Relaxed surfaces of Zr6C5O (C2/m)

Miller indices refer to the conventional cell with roughly a = 5.8 Å, b = 10.0 Å, c = 5.8 Å, beta = 109.6°. A slab's termination, or an adsorbate's site, needn't be the most stable one. Unless it was free, the lattice is the bulk crystal's, which may come from another functional.

A (131) slab (20 C, 4 O and 24 Zr atoms), relaxed in RPBE:
48
Lattice="7.461 0 0 2.9897 8.9626 0 0 0 22.167" pbc="T T F"
C 5.961 2.983 7.546
C 7.486 7.47 7.55
C 3.003 1.488 7.556
Zr 8.2 2.238 7.643
C 8.939 4.497 7.562
Zr 6.757 5.213 7.647
O 4.486 5.974 7.552
C 10.443 8.961 7.551
Zr 5.234 0.749 7.658
Zr 3.722 3.68 7.656
Zr 9.668 6.744 7.66
Zr 5.259 8.263 7.657
O 5.233 0.744 9.83
Zr 2.931 1.517 9.937
C 8.205 2.235 9.887
Zr 6.002 3.044 9.919
C 3.731 3.723 9.87
Zr 1.503 4.482 9.887
C 6.721 5.227 9.876
Zr 4.473 5.972 9.949
C 9.702 6.733 9.873
Zr 7.443 7.409 9.931
C 5.239 8.223 9.871
Zr 3.044 8.945 9.918
Zr 8.18 2.184 12.248
Zr 3.789 3.711 12.23
Zr 6.666 5.246 12.249
Zr 2.267 6.782 12.236
Zr 5.237 8.218 12.218
C 7.46 0.001 12.291
Zr 5.217 0.746 12.28
C 2.989 1.504 12.297
C 5.976 2.992 12.28
O 8.949 4.484 12.337
C 4.471 5.967 12.296
C 7.469 7.458 12.294
Zr 7.424 0.015 14.52
Zr 2.998 1.547 14.511
Zr 5.981 2.99 14.525
Zr 8.947 4.478 14.509
Zr 4.451 5.927 14.51
Zr 7.503 7.446 14.507
C 5.242 0.731 14.605
C 0.759 2.244 14.621
C 3.717 3.74 14.611
C 6.728 5.229 14.616
C 9.685 6.721 14.617
O 5.224 8.216 14.615

A (131) slab with H added as an adsorbate (20 C, 1 H, 4 O and 24 Zr atoms), relaxed in RPBE with the first 24 atoms held:
49
Lattice="7.461 0 0 2.9897 8.9626 0 0 0 22.167" pbc="T T F"
C 3.003 1.488 6.306
C 5.961 2.983 6.296
C 8.939 4.497 6.312
O 4.486 5.974 6.302
C 7.486 7.47 6.3
C 10.443 8.961 6.301
Zr 5.234 0.749 6.408
Zr 8.2 2.238 6.393
Zr 3.722 3.68 6.406
Zr 6.757 5.213 6.397
Zr 9.668 6.744 6.41
Zr 5.259 8.263 6.407
O 5.233 0.744 8.58
C 8.205 2.235 8.637
C 3.731 3.723 8.62
Zr 1.503 4.482 8.637
C 6.721 5.227 8.626
C 9.702 6.733 8.623
C 5.239 8.223 8.621
Zr 2.931 1.517 8.687
Zr 6.002 3.044 8.669
Zr 4.473 5.972 8.699
Zr 7.443 7.409 8.681
Zr 3.044 8.945 8.668
C 0.001 0.001 11.03
Zr 5.216 0.745 11.003
C 2.986 1.502 11.038
Zr 8.179 2.18 10.988
C 5.977 2.995 11.035
Zr 3.788 3.703 10.97
Zr 6.657 5.245 11.011
C 4.47 5.967 11.05
Zr 2.27 6.79 10.973
Zr 5.238 8.225 10.963
O 8.947 4.478 11.094
C 7.47 7.453 11.053
Zr 2.99 1.536 13.247
Zr 1.538 4.449 13.239
Zr 4.398 5.942 13.243
Zr 7.534 7.498 13.244
Zr 7.437 0.021 13.256
Zr 5.964 2.943 13.254
C 5.242 0.74 13.363
C 0.761 2.244 13.371
C 3.702 3.743 13.361
C 6.71 5.257 13.432
C 9.69 6.728 13.368
O 5.207 8.238 13.358
H 6.783 4.949 14.519

A (10-1) slab (20 C, 4 O and 24 Zr atoms), relaxed in RPBE:
48
Lattice="6.6695 0 0 0 10.0141 0 0 0 22.2063" pbc="T T F"
C 1.674 1.695 7.566
C 4.986 1.67 7.565
C 1.66 5.007 7.587
O 5.01 5.007 7.569
C 1.674 8.319 7.566
C 4.986 8.344 7.565
Zr 0.003 0 7.671
Zr 3.334 0 7.666
Zr 0.027 3.305 7.667
Zr 3.308 3.296 7.677
Zr 0.027 6.709 7.667
Zr 3.308 6.718 7.677
O 3.33 0 9.84
C 0.003 0 9.902
Zr 5.04 1.703 9.939
C 0 3.331 9.894
C 3.335 3.325 9.893
Zr 1.663 5.007 9.897
C 0 6.683 9.894
C 3.335 6.689 9.893
Zr 5.04 8.311 9.939
Zr 1.63 1.704 9.957
Zr 5.004 5.007 9.973
Zr 1.63 8.31 9.957
Zr 6.667 0 12.234
Zr 3.371 3.303 12.249
Zr 3.371 6.711 12.249
Zr 3.339 0 12.31
C 1.666 1.682 12.314
C 5.002 1.676 12.312
Zr 6.632 3.304 12.267
C 4.999 5.007 12.305
Zr 6.632 6.71 12.267
C 1.666 8.332 12.314
C 5.002 8.338 12.312
O 1.672 5.007 12.366
Zr 1.694 1.711 14.529
Zr 4.975 1.702 14.54
Zr 1.668 5.007 14.54
Zr 4.999 5.007 14.536
Zr 1.694 8.303 14.529
Zr 4.975 8.312 14.54
C 3.342 0 14.62
O 6.662 0 14.637
C 0.015 3.337 14.641
C 3.328 3.312 14.64
C 0.015 6.677 14.641
C 3.328 6.702 14.64

A (10-1) slab with H added as an adsorbate (20 C, 1 H, 4 O and 24 Zr atoms), relaxed in RPBE with the first 24 atoms held:
49
Lattice="6.6695 0 0 0 10.0141 0 0 0 22.2063" pbc="T T F"
C 1.674 1.695 6.316
C 4.986 1.67 6.315
C 1.66 5.007 6.337
O 5.01 5.007 6.319
C 1.674 8.319 6.316
C 4.986 8.344 6.315
Zr 0.003 0 6.421
Zr 3.334 0 6.416
Zr 0.027 3.305 6.417
Zr 3.308 3.296 6.427
Zr 0.027 6.709 6.417
Zr 3.308 6.718 6.427
O 3.33 0 8.59
C 0 3.331 8.644
C 3.335 3.325 8.643
Zr 1.663 5.007 8.647
C 0 6.683 8.644
C 3.335 6.689 8.643
C 0.003 0 8.652
Zr 1.63 1.704 8.707
Zr 5.04 1.703 8.689
Zr 5.004 5.007 8.723
Zr 1.63 8.31 8.707
Zr 5.04 8.311 8.689
Zr 6.664 0 10.986
Zr 3.376 3.307 10.996
Zr 6.632 3.312 11.001
C 4.999 5.007 11.05
Zr 3.376 6.707 10.996
Zr 6.632 6.702 11.001
Zr 3.333 0 11.077
C 1.668 1.686 11.07
C 5 1.675 11.067
O 1.673 5.007 11.108
C 1.668 8.328 11.07
C 5 8.34 11.067
Zr 1.665 1.762 13.259
Zr 5.009 1.755 13.271
Zr 1.676 5.007 13.28
Zr 5 5.007 13.279
Zr 1.665 8.252 13.259
Zr 5.009 8.259 13.271
O 0.004 0 13.381
C 3.351 0 13.44
C 0.016 3.337 13.4
C 3.33 3.324 13.385
C 0.016 6.677 13.4
C 3.33 6.69 13.385
H 3.162 0 14.551
